Relaxed structures: Fm-3m BaO(100) on Pnma GeSe(100)

7 cells of BaO(100) on 6 of GeSe(100), with [013] along [021]; the film is strained by +1.4% and −3.9% in the plane and +1.1% along its normal. The learned potential PET-MAD placed the film on the substrate, for up to three pairs of terminations. DFT then relaxed up to 6 Å on each side of the interface, with the rest of the substrate held and the rest of the film rigid, and the same atoms of each slab alone.

The interface (49 Ba, 60 Ge, 49 O and 60 Se atoms), relaxed in r2SCAN+rVV10:
218
Lattice="7.5709 4.5711 0 -7.5709 9.1422 0 0 0 60.48" pbc="T T F"
Ge -0.952 2.819 7.879
Ge 2.833 2.819 7.879
Ge -4.737 7.391 7.879
Ge -0.952 7.391 7.879
Ge 2.833 7.39 7.879
Ge -0.952 11.962 7.879
Se -2.842 4.536 8.091
Se 0.943 4.536 8.091
Se 4.729 4.536 8.091
Se -6.628 9.107 8.091
Se -2.842 9.107 8.091
Se 0.943 9.107 8.091
Se -0.948 2.262 10.352
Se 2.837 2.262 10.352
Se -4.734 6.833 10.352
Se -0.948 6.833 10.352
Se 2.837 6.833 10.352
Se -0.948 11.404 10.352
Ge -2.841 5.123 10.568
Ge 0.944 5.123 10.568
Ge 4.729 5.123 10.568
Ge -6.627 9.694 10.568
Ge -2.841 9.694 10.568
Ge 0.944 9.694 10.568
Ge -0.946 4.04 13.395
Ge 2.839 4.04 13.395
Ge 6.625 4.04 13.395
Ge -4.732 8.611 13.395
Ge -0.946 8.611 13.395
Ge 2.839 8.611 13.395
Se 0.946 2.337 13.663
Se -2.839 6.908 13.663
Se 0.946 6.908 13.663
Se 4.732 6.908 13.663
Se -2.839 11.479 13.663
Se 0.946 11.479 13.663
Se -0.946 4.623 15.892
Se 2.839 4.623 15.892
Se 6.624 4.623 15.892
Se -4.732 9.194 15.892
Se -0.946 9.194 15.892
Se 2.839 9.194 15.892
Ge 0.946 1.754 16.159
Ge -2.839 6.325 16.159
Ge 0.946 6.325 16.159
Ge 4.732 6.325 16.159
Ge -2.839 10.896 16.159
Ge 0.946 10.896 16.159
Ge -0.946 2.817 18.847
Ge 2.839 2.817 18.847
Ge -4.732 7.388 18.847
Ge -0.946 7.388 18.847
Ge 2.839 7.388 18.847
Ge -0.946 11.959 18.847
Se -2.839 4.519 19.115
Se 0.946 4.519 19.115
Se 4.732 4.519 19.115
Se -6.624 9.091 19.115
Se -2.839 9.091 19.115
Se 0.946 9.091 19.115
Se -0.946 2.234 21.344
Se 2.839 2.234 21.344
Se -4.732 6.805 21.344
Se -0.946 6.805 21.344
Se 2.839 6.805 21.344
Se -0.946 11.376 21.344
Ge -2.839 5.103 21.612
Ge 0.946 5.103 21.612
Ge 4.732 5.103 21.612
Ge -6.624 9.674 21.612
Ge -2.839 9.674 21.612
Ge 0.946 9.674 21.612
Ge -0.946 4.04 24.3
Ge 2.839 4.04 24.3
Ge 6.625 4.04 24.3
Ge -4.732 8.611 24.3
Ge -0.946 8.611 24.3
Ge 2.839 8.611 24.3
Se 0.946 2.337 24.567
Se -2.839 6.908 24.567
Se 0.946 6.908 24.567
Se 4.732 6.908 24.567
Se -2.839 11.479 24.567
Se 0.946 11.479 24.567
Se -0.946 4.623 26.796
Se 2.839 4.623 26.796
Se 6.624 4.623 26.796
Se -4.732 9.194 26.796
Se -0.946 9.194 26.796
Se 2.839 9.194 26.796
Ge 0.946 1.754 27.064
Ge -2.839 6.325 27.064
Ge 0.946 6.325 27.064
Ge 4.732 6.325 27.064
Ge -2.839 10.896 27.064
Ge 0.946 10.896 27.064
Ge -4.773 7.412 29.734
Ge 2.758 2.949 29.791
Ge -0.843 2.981 29.75
Ge -0.999 12.001 29.828
Se -2.827 4.612 30.038
Se 0.98 4.652 29.973
Ge -0.889 7.239 30.008
Ge 2.859 7.357 29.982
Se -2.827 9.04 29.973
Se -6.661 9.126 30.014
Se 4.722 4.599 30.071
Se 0.941 9.047 30.075
Se 2.828 2.215 32.332
Se -0.885 2.351 32.29
Se -4.789 6.816 32.266
Se -1.006 11.328 32.33
Ge -2.898 9.575 32.386
Ge 0.93 0.566 32.465
Ge -2.872 5.144 32.472
Ge 4.816 5.218 32.502
Se -0.99 6.911 32.524
Se 2.937 6.932 32.501
Ge 0.906 9.666 32.49
Ge 0.975 5.194 33.307
O 0.955 5.495 35.073
Ba 0.352 8.165 35.721
Ba -0.759 13.207 35.656
Ba 1.447 2.672 35.763
Ba -1.91 4.76 35.787
Ba 3.732 6.115 35.801
Ba -5.021 6.789 35.751
Ba -2.885 10.014 35.806
O -1.273 2.136 36.029
O 4.124 3.483 36.044
O -2.313 7.378 36.047
O 3.117 8.738 36.038
O -5.579 9.368 36.009
O -0.155 10.658 35.997
O 1.411 2.869 38.454
O -1.715 4.785 38.487
O 3.528 6.087 38.502
O 0.401 8 38.463
O -2.883 10.006 38.529
O -0.715 13.254 38.543
Ba -1.249 2.145 38.581
Ba 4.164 3.471 38.581
Ba 0.906 5.437 38.641
O -5.048 6.758 38.552
Ba -2.341 7.403 38.583
Ba 3.056 8.72 38.588
Ba -5.605 9.34 38.592
Ba -0.169 10.671 38.58
O -1.257 2.171 41.386
Ba 1.447 2.824 41.386
O 4.151 3.477 41.386
Ba -1.798 4.783 41.386
O 0.906 5.436 41.386
Ba 3.61 6.089 41.386
Ba -5.043 6.742 41.386
O -2.339 7.395 41.386
Ba 0.365 8.048 41.386
O 3.069 8.701 41.386
O -5.583 9.354 41.386
Ba -2.88 10.007 41.386
O -0.176 10.66 41.386
Ba -0.716 13.272 41.386
Ba -1.257 2.171 44.174
O 1.447 2.824 44.174
Ba 4.151 3.477 44.174
O -1.798 4.783 44.174
Ba 0.906 5.436 44.174
O 3.61 6.089 44.174
O -5.043 6.742 44.174
Ba -2.339 7.395 44.174
O 0.365 8.048 44.174
Ba 3.069 8.701 44.174
Ba -5.583 9.354 44.174
O -2.88 10.007 44.174
Ba -0.176 10.66 44.174
O -0.716 13.272 44.174
O -1.257 2.171 46.963
Ba 1.447 2.824 46.963
O 4.151 3.477 46.963
Ba -1.798 4.783 46.963
O 0.906 5.436 46.963
Ba 3.61 6.089 46.963
Ba -5.043 6.742 46.963
O -2.339 7.395 46.963
Ba 0.365 8.048 46.963
O 3.069 8.701 46.963
O -5.583 9.354 46.963
Ba -2.88 10.007 46.963
O -0.176 10.66 46.963
Ba -0.716 13.272 46.963
Ba -1.253 2.173 49.765
O 1.431 2.822 49.831
Ba 4.155 3.479 49.765
O -1.813 4.781 49.831
Ba 0.91 5.438 49.765
O 3.595 6.087 49.831
O -5.058 6.74 49.831
Ba -2.335 7.397 49.765
O 0.35 8.046 49.831
Ba 3.073 8.703 49.765
Ba -5.579 9.356 49.765
O -2.895 10.005 49.831
Ba -0.172 10.662 49.765
O -0.732 13.27 49.831
O -1.26 2.161 52.373
O 4.148 3.467 52.373
O 0.904 5.426 52.373
O -2.341 7.385 52.373
O 3.067 8.691 52.373
O -5.586 9.344 52.373
O -0.178 10.65 52.373
Ba 1.445 2.821 52.529
Ba -1.8 4.78 52.529
Ba 3.608 6.086 52.529
Ba -5.044 6.739 52.529
Ba 0.363 8.045 52.529
Ba -2.881 10.005 52.529
Ba -0.718 13.27 52.529

The strained slab of Fm-3m BaO(100) alone (49 Ba and 49 O atoms), relaxed in r2SCAN+rVV10:
98
Lattice="7.5709 4.5711 0 -7.5709 9.1422 0 0 0 30.24" pbc="T T F"
Ba 1.457 2.865 6.775
Ba 6.866 4.173 6.775
Ba -1.79 4.823 6.776
Ba 3.618 6.129 6.775
Ba -5.033 6.782 6.775
Ba 0.373 8.088 6.775
Ba -2.868 10.049 6.776
O -1.274 2.202 6.926
O 4.13 3.508 6.926
O 0.89 5.468 6.926
O -2.354 7.427 6.926
O 3.053 8.733 6.926
O -5.604 9.384 6.926
O -0.194 10.691 6.926
O 1.449 2.863 9.445
O 6.857 4.169 9.444
O -1.796 4.822 9.443
O 3.611 6.128 9.443
O -5.041 6.781 9.443
O 0.367 8.087 9.444
O -2.877 10.046 9.442
Ba -1.249 2.212 9.535
Ba 4.159 3.518 9.535
Ba 0.914 5.476 9.535
Ba -2.331 7.436 9.535
Ba 3.076 8.741 9.535
Ba -5.575 9.395 9.534
Ba -0.167 10.701 9.534
O -1.251 2.211 12.337
Ba 1.453 2.864 12.337
O 4.157 3.517 12.337
Ba 6.861 4.17 12.337
Ba -1.792 4.823 12.337
O 0.912 5.476 12.337
Ba 3.616 6.129 12.337
Ba -5.036 6.782 12.337
O -2.333 7.435 12.337
Ba 0.371 8.088 12.337
O 3.075 8.741 12.337
O -5.577 9.394 12.337
Ba -2.873 10.047 12.337
O -0.17 10.7 12.337
Ba -1.251 2.211 15.125
O 1.453 2.864 15.125
Ba 4.157 3.517 15.125
O 6.861 4.17 15.125
O -1.792 4.823 15.125
Ba 0.912 5.476 15.125
O 3.616 6.129 15.125
O -5.036 6.782 15.125
Ba -2.333 7.435 15.125
O 0.371 8.088 15.125
Ba 3.075 8.741 15.125
Ba -5.577 9.394 15.125
O -2.873 10.047 15.125
Ba -0.17 10.7 15.125
O -1.251 2.211 17.914
Ba 1.453 2.864 17.914
O 4.157 3.517 17.914
Ba 6.861 4.17 17.914
Ba -1.792 4.823 17.914
O 0.912 5.476 17.914
Ba 3.616 6.129 17.914
Ba -5.036 6.782 17.914
O -2.333 7.435 17.914
Ba 0.371 8.088 17.914
O 3.075 8.741 17.914
O -5.577 9.394 17.914
Ba -2.873 10.047 17.914
O -0.17 10.7 17.914
Ba -1.247 2.213 20.716
Ba 4.161 3.519 20.716
Ba 0.916 5.478 20.716
Ba -2.329 7.437 20.716
Ba 3.079 8.743 20.716
Ba -5.573 9.396 20.716
Ba -0.165 10.703 20.716
O 1.438 2.862 20.782
O 6.845 4.168 20.782
O -1.807 4.821 20.782
O 3.601 6.127 20.782
O -5.052 6.78 20.782
O 0.356 8.086 20.782
O -2.889 10.045 20.782
O -1.253 2.201 23.324
O 4.154 3.507 23.324
O 0.91 5.466 23.324
O -2.335 7.425 23.324
O 3.073 8.731 23.324
O -5.58 9.384 23.324
O -0.172 10.69 23.324
Ba 1.451 2.861 23.48
Ba 6.859 4.168 23.48
Ba -1.794 4.821 23.48
Ba 3.614 6.127 23.48
Ba -5.038 6.78 23.48
Ba 0.369 8.086 23.48
Ba -2.875 10.045 23.48
